Relaxed structures: Sr2W3O8

Biaxial strain was applied to Sr2W3O8 in the (010) plane. Positive strain is tensile. Indices refer to the conventional cell of the ordered crystal (C2/m). The atoms and the rest of the lattice relaxed, so that the only stress is the imposed one.

Sr2W3O8 (C2/m), -1.2% biaxial strain in the (010) plane, relaxed in r2SCAN (VASP):
{"group": "C2/m", "cell": {"a": 12.177, "b": 5.915, "c": 4.896, "beta": 104.11}, "sites": [["O", "4i", 0.0876, 0.5, 0.4227], ["O", "4i", 0.1197, 0, 0.3969], ["O", "8j", 0.1032, 0.2314, 0.8898], ["Sr", "4i", 0.2276, 0.5, 0.1746], ["W", "2a", 0, 0, 0], ["W", "4h", 0, 0.2272, 0.5]]}

Sr2W3O8 (C2/m), -1.2% biaxial strain in the (010) plane, relaxed in PBEsol (VASP):
{"group": "C2/m", "cell": {"a": 12.098, "b": 5.92, "c": 4.864, "beta": 104.16}, "sites": [["O", "4i", 0.0875, 0.5, 0.4222], ["O", "4i", 0.1193, 0, 0.3974], ["O", "8j", 0.1043, 0.231, 0.8917], ["Sr", "4i", 0.2281, 0.5, 0.1745], ["W", "2a", 0, 0, 0], ["W", "4h", 0, 0.2279, 0.5]]}

Sr2W3O8 (C2/m), -2.4% biaxial strain in the (010) plane, relaxed in r2SCAN (VASP):
{"group": "C2/m", "cell": {"a": 12.03, "b": 5.975, "c": 4.837, "beta": 104.11}, "sites": [["O", "4i", 0.0881, 0.5, 0.4248], ["O", "4i", 0.1208, 0, 0.3987], ["O", "8j", 0.1042, 0.2303, 0.8923], ["Sr", "4i", 0.2274, 0.5, 0.1694], ["W", "2a", 0, 0, 0], ["W", "4h", 0, 0.2276, 0.5]]}

Sr2W3O8 (C2/m), -2.4% biaxial strain in the (010) plane, relaxed in PBEsol (VASP):
{"group": "C2/m", "cell": {"a": 11.951, "b": 5.978, "c": 4.805, "beta": 104.16}, "sites": [["O", "4i", 0.0879, 0.5, 0.424], ["O", "4i", 0.1205, 0, 0.3994], ["O", "8j", 0.1052, 0.2298, 0.8945], ["Sr", "4i", 0.2278, 0.5, 0.1693], ["W", "2a", 0, 0, 0], ["W", "4h", 0, 0.2282, 0.5]]}

Sr2W3O8 (C2/m), -3.6% biaxial strain in the (010) plane, relaxed in r2SCAN (VASP):
{"group": "C2/m", "cell": {"a": 11.882, "b": 6.045, "c": 4.777, "beta": 104.11}, "sites": [["O", "4i", 0.0888, 0.5, 0.4278], ["O", "4i", 0.1219, 0, 0.401], ["O", "8j", 0.1051, 0.2289, 0.8951], ["Sr", "4i", 0.2269, 0.5, 0.1631], ["W", "2a", 0, 0, 0], ["W", "4h", 0, 0.228, 0.5]]}

Sr2W3O8 (C2/m), -3.6% biaxial strain in the (010) plane, relaxed in PBEsol (VASP):
{"group": "C2/m", "cell": {"a": 11.804, "b": 6.05, "c": 4.746, "beta": 104.16}, "sites": [["O", "4i", 0.0886, 0.5, 0.4273], ["O", "4i", 0.1215, 0, 0.4018], ["O", "8j", 0.1062, 0.2284, 0.8974], ["Sr", "4i", 0.2272, 0.5, 0.163], ["W", "2a", 0, 0, 0], ["W", "4h", 0, 0.2287, 0.5]]}

Sr2W3O8 (C2/m), -3.6% biaxial strain in the (010) plane, other dimensions held, relaxed in r2SCAN (VASP):
{"group": "C2/m", "cell": {"a": 11.882, "b": 5.864, "c": 4.777, "beta": 104.11}, "sites": [["O", "4i", 0.0902, 0.5, 0.4256], ["O", "4i", 0.1231, 0, 0.3968], ["O", "8j", 0.1048, 0.2338, 0.8942], ["Sr", "4i", 0.2296, 0.5, 0.1706], ["W", "2a", 0, 0, 0], ["W", "4h", 0, 0.2282, 0.5]]}

Sr2W3O8 (C2/m), -3.6% biaxial strain in the (010) plane, other dimensions held, relaxed in PBEsol (VASP):
{"group": "C2/m", "cell": {"a": 11.804, "b": 5.868, "c": 4.746, "beta": 104.16}, "sites": [["O", "4i", 0.09, 0.5, 0.4246], ["O", "4i", 0.1227, 0, 0.3975], ["O", "8j", 0.1058, 0.2335, 0.8964], ["Sr", "4i", 0.2301, 0.5, 0.1705], ["W", "2a", 0, 0, 0], ["W", "4h", 0, 0.2289, 0.5]]}
